Relaxed point defects in Mg2InTe2As (Cmc21)

Each is one defect in a periodic cell, named by the atoms that it adds and removes. Nearby atoms may have rearranged, and its site needn't be the most stable one. Unless it was free, the lattice is the bulk crystal's, which may come from another functional.

Hf in place of one In atom (As8HfIn7Mg16Te16, charge +1), loosely relaxed in r2SCAN+rVV10:
48
Lattice="0 -7.7074 7.2621 0 -7.7074 -7.2621 13.5308 0 0" pbc="T T T"
Te 4.543 -9.089 -4.533
Te 8.983 -9.09 -4.534
As 13.528 -8.94 -4.493
Te 2.253 -5.193 -4.525
As 6.76 -5.22 -4.533
Te 11.264 -5.197 -4.524
Mg 2.128 -10.236 -3.71
Mg 11.397 -10.236 -3.705
Mg 4.682 -6.446 -3.669
Mg 8.836 -6.448 -3.666
Hf 13.525 -6.546 -3.6
In 6.763 -10.596 -3.463
As 13.525 -6.466 -1.044
Te 4.559 -14.094 -0.905
Te 8.965 -14.099 -0.907
As 13.529 -14.066 -0.89
Te 2.224 -10.244 -0.905
As 6.764 -10.214 -0.894
Te 11.3 -10.248 -0.9
Te 4.54 -6.371 -0.884
Te 8.989 -6.369 -0.882
Te 2.21 -2.538 -0.878
As 6.766 -2.513 -0.889
Te 11.329 -2.537 -0.879
Mg 2.164 -12.922 -0.126
Mg 11.358 -12.929 -0.126
Mg 4.627 -9.049 -0.071
Mg 8.899 -9.048 -0.071
Mg 2.104 -5.229 -0.104
Mg 11.422 -5.225 -0.096
Mg 4.628 -1.351 -0.072
Mg 8.906 -1.357 -0.074
In 13.528 -8.808 0.141
In 0.005 -1.028 0.131
In 6.765 -12.577 0.154
In 6.763 -4.866 0.178
Te 4.554 -9.066 2.731
Te 8.972 -9.07 2.731
As 13.529 -9.054 2.729
Te 2.185 -5.199 2.702
As 6.759 -5.247 2.744
Te 11.335 -5.201 2.708
Mg 4.598 -6.382 3.547
Mg 8.918 -6.385 3.545
Mg 2.152 -10.162 3.583
Mg 11.375 -10.167 3.581
In 6.763 -10.575 3.805
In 13.527 -6.688 3.788

Hf in place of one In atom (As8HfIn7Mg16Te16, charge -1), loosely relaxed in r2SCAN+rVV10:
48
Lattice="0 -7.7074 7.2621 0 -7.7074 -7.2621 13.5308 0 0" pbc="T T T"
Te 11.036 -5.175 -4.773
Te 2.388 -5.154 -4.672
Te 4.56 -9.119 -4.518
Te 8.974 -9.123 -4.48
As 6.731 -5.248 -4.506
As 0.007 -8.906 -4.378
Hf 13.469 -6.336 -3.949
Mg 2.112 -10.297 -3.737
Mg 11.44 -10.238 -3.612
Mg 4.644 -6.471 -3.632
Mg 8.821 -6.466 -3.63
In 6.757 -10.63 -3.415
As 13.321 -5.788 -1.587
Te 4.619 -14.167 -0.967
Te 8.978 -14.061 -0.968
Te 2.318 -10.333 -0.991
As 6.759 -2.531 -0.903
As 13.525 -14.092 -0.799
As 6.84 -10.226 -0.842
Te 11.571 -10.016 -0.849
Te 4.478 -6.41 -0.849
Te 8.96 -6.407 -0.84
Te 2.215 -2.61 -0.725
Te 11.226 -2.469 -0.738
Mg 11.378 -12.727 -0.301
Mg 2.226 -12.946 -0.233
Mg 4.628 -9.131 -0.084
Mg 9.063 -9.14 -0.067
Mg 1.893 -5.442 -0.125
Mg 11.37 -5.175 -0.052
Mg 4.622 -1.391 -0.057
Mg 8.836 -1.28 -0.022
In 6.769 -12.615 0.168
In 6.726 -4.888 0.161
In 0.548 -8.233 0.299
In 13.525 -1.056 0.269
Te 4.472 -9.126 2.743
Te 2.095 -5.29 2.709
As 6.733 -5.268 2.735
As 13.463 -9.237 2.804
Te 9.012 -9.125 2.76
Te 11.377 -5.247 2.77
Mg 4.551 -6.423 3.474
Mg 8.915 -6.423 3.48
Mg 11.408 -10.38 3.748
Mg 2.043 -10.283 3.746
In 6.744 -10.557 3.77
In 13.522 -6.926 3.911

Hf in place of one In atom (As8HfIn7Mg16Te16, atomic moments summing to 0.6 μB), loosely relaxed in r2SCAN+rVV10:
48
Lattice="0 -7.7074 7.2621 0 -7.7074 -7.2621 13.5308 0 0" pbc="T T T"
Te 2.323 -5.183 -4.557
Te 11.192 -5.182 -4.556
Te 4.546 -9.089 -4.527
Te 8.981 -9.091 -4.53
As 6.761 -5.221 -4.529
As 13.528 -8.937 -4.431
Mg 2.113 -10.24 -3.707
Mg 11.415 -10.237 -3.696
Hf 13.523 -6.492 -3.667
Mg 4.679 -6.437 -3.659
Mg 8.839 -6.441 -3.657
In 6.764 -10.591 -3.462
As 13.526 -6.388 -1.099
Te 4.561 -14.104 -0.914
Te 8.969 -14.104 -0.917
As 13.528 -14.082 -0.866
Te 2.218 -10.249 -0.912
As 6.765 -10.226 -0.887
Te 11.312 -10.242 -0.9
Te 4.537 -6.388 -0.871
Te 8.991 -6.385 -0.871
Te 2.235 -2.54 -0.884
As 6.761 -2.523 -0.89
Te 11.294 -2.539 -0.89
Mg 2.158 -12.915 -0.127
Mg 11.369 -12.911 -0.126
Mg 4.611 -9.077 -0.079
Mg 8.915 -9.074 -0.077
Mg 2.082 -5.22 -0.113
Mg 11.443 -5.216 -0.109
Mg 4.626 -1.362 -0.069
Mg 8.9 -1.364 -0.073
In 6.766 -12.596 0.154
In 0.006 -8.704 0.152
In 6.763 -4.883 0.171
In 13.529 -1.054 0.198
Te 4.552 -9.065 2.728
Te 8.97 -9.065 2.729
Te 2.187 -5.21 2.701
As 6.76 -5.244 2.745
Te 11.339 -5.206 2.707
As 13.529 -9.076 2.754
Mg 4.596 -6.381 3.54
Mg 8.926 -6.38 3.538
Mg 2.15 -10.194 3.587
Mg 11.374 -10.193 3.581
In 6.761 -10.568 3.797
In 13.528 -6.714 3.817

Hf in place of one In atom (As8HfIn7Mg16Te16, charge +1), relaxed in HSE06:
48
Lattice="0 -7.7074 7.2621 0 -7.7074 -7.2621 13.5308 0 0" pbc="T T T"
Te 4.545 -9.086 -4.526
Te 8.982 -9.084 -4.528
As 13.528 -8.927 -4.498
Te 2.229 -5.204 -4.512
As 6.76 -5.215 -4.535
Te 11.29 -5.207 -4.512
Mg 2.127 -10.228 -3.707
Mg 11.397 -10.229 -3.703
Mg 4.678 -6.442 -3.668
Mg 8.842 -6.442 -3.666
Hf 13.524 -6.556 -3.598
In 6.764 -10.583 -3.472
As 13.526 -6.468 -1.055
Te 4.56 -14.097 -0.901
Te 8.966 -14.1 -0.902
As 13.529 -14.075 -0.895
Te 2.222 -10.247 -0.902
As 6.763 -10.223 -0.899
Te 11.303 -10.249 -0.897
Te 4.54 -6.375 -0.882
Te 8.988 -6.373 -0.881
Te 2.205 -2.542 -0.877
As 6.765 -2.521 -0.892
Te 11.329 -2.541 -0.878
Mg 2.161 -12.925 -0.122
Mg 11.362 -12.93 -0.121
Mg 4.627 -9.052 -0.069
Mg 8.897 -9.051 -0.069
Mg 2.105 -5.231 -0.106
Mg 11.421 -5.228 -0.1
Mg 4.628 -1.352 -0.068
Mg 8.904 -1.357 -0.07
In 6.765 -12.588 0.147
In 13.529 -8.811 0.135
In 0.002 -1.035 0.126
In 6.763 -4.879 0.166
Te 4.555 -9.064 2.737
Te 8.972 -9.066 2.736
As 13.528 -9.048 2.727
Te 2.189 -5.19 2.704
As 6.76 -5.235 2.737
Te 11.334 -5.192 2.709
Mg 4.602 -6.38 3.548
Mg 8.917 -6.381 3.548
Mg 2.149 -10.166 3.583
Mg 11.377 -10.17 3.582
In 6.764 -10.566 3.797
In 13.529 -6.676 3.776

Hf in place of one In atom (As8HfIn7Mg16Te16, atomic moments summing to 0.6 μB), relaxed in HSE06:
48
Lattice="0 -7.7074 7.2621 0 -7.7074 -7.2621 13.5308 0 0" pbc="T T T"
Te 4.547 -9.087 -4.52
Te 8.98 -9.087 -4.523
As 13.527 -8.931 -4.459
Te 2.298 -5.193 -4.544
As 6.761 -5.222 -4.529
Te 11.219 -5.192 -4.544
Mg 2.106 -10.23 -3.707
Mg 11.42 -10.228 -3.7
Mg 4.666 -6.429 -3.663
Mg 8.854 -6.43 -3.661
Hf 13.523 -6.504 -3.647
In 6.765 -10.579 -3.473
As 13.527 -6.397 -1.07
Te 4.56 -14.104 -0.909
Te 8.969 -14.106 -0.912
As 13.528 -14.096 -0.874
Te 2.206 -10.242 -0.906
As 6.764 -10.234 -0.894
Te 11.324 -10.239 -0.899
Te 4.536 -6.39 -0.868
Te 8.991 -6.389 -0.867
Te 2.222 -2.539 -0.889
As 6.761 -2.532 -0.894
Te 11.307 -2.536 -0.893
Mg 2.152 -12.914 -0.114
Mg 11.373 -12.912 -0.113
Mg 4.612 -9.078 -0.078
Mg 8.915 -9.077 -0.077
Mg 2.084 -5.218 -0.104
Mg 11.442 -5.214 -0.101
Mg 4.624 -1.363 -0.067
Mg 8.902 -1.365 -0.07
In 6.767 -12.605 0.149
In 0.003 -8.713 0.137
In 6.763 -4.897 0.16
In 13.529 -1.063 0.188
Te 4.554 -9.061 2.733
Te 8.969 -9.057 2.732
As 13.528 -9.066 2.734
Te 2.187 -5.202 2.712
As 6.76 -5.233 2.737
Te 11.339 -5.201 2.716
Mg 4.6 -6.379 3.541
Mg 8.922 -6.376 3.539
Mg 2.147 -10.202 3.574
Mg 11.377 -10.201 3.569
In 6.763 -10.564 3.788
In 13.529 -6.703 3.802

Hf in place of one In atom (As8HfIn7Mg16Te16, charge -1), relaxed in HSE06:
48
Lattice="0 -7.7074 7.2621 0 -7.7074 -7.2621 13.5308 0 0" pbc="T T T"
Te 11.071 -5.179 -4.751
Te 2.356 -5.162 -4.655
Te 4.56 -9.114 -4.512
Te 8.972 -9.114 -4.479
As 6.731 -5.242 -4.512
As 0 -8.897 -4.392
Hf 13.467 -6.343 -3.934
Mg 2.105 -10.289 -3.739
Mg 11.439 -10.232 -3.608
Mg 4.638 -6.465 -3.639
Mg 8.829 -6.457 -3.637
In 6.76 -10.613 -3.426
As 13.32 -5.794 -1.585
Te 4.623 -14.171 -0.955
Te 8.974 -14.067 -0.959
Te 2.319 -10.343 -0.996
As 6.839 -10.233 -0.851
Te 4.481 -6.415 -0.85
As 6.755 -2.539 -0.908
As 13.519 -14.098 -0.801
Te 11.571 -10.029 -0.85
Te 8.957 -6.415 -0.843
Te 2.208 -2.615 -0.726
Te 11.235 -2.473 -0.741
Mg 11.375 -12.729 -0.288
Mg 2.223 -12.953 -0.221
Mg 4.627 -9.135 -0.085
Mg 9.066 -9.148 -0.074
Mg 1.9 -5.44 -0.131
Mg 11.363 -5.175 -0.055
Mg 4.617 -1.398 -0.054
Mg 8.837 -1.289 -0.022
In 6.771 -12.62 0.158
In 6.727 -4.9 0.153
In 0.565 -8.244 0.306
In 13.528 -1.064 0.257
Te 4.472 -9.119 2.748
Te 2.096 -5.288 2.701
As 6.732 -5.254 2.732
As 13.469 -9.228 2.814
Te 9.014 -9.118 2.759
Te 11.377 -5.242 2.769
Mg 4.553 -6.417 3.483
Mg 8.912 -6.416 3.487
Mg 11.407 -10.37 3.745
In 6.745 -10.548 3.76
Mg 2.047 -10.282 3.751
In 13.521 -6.905 3.902
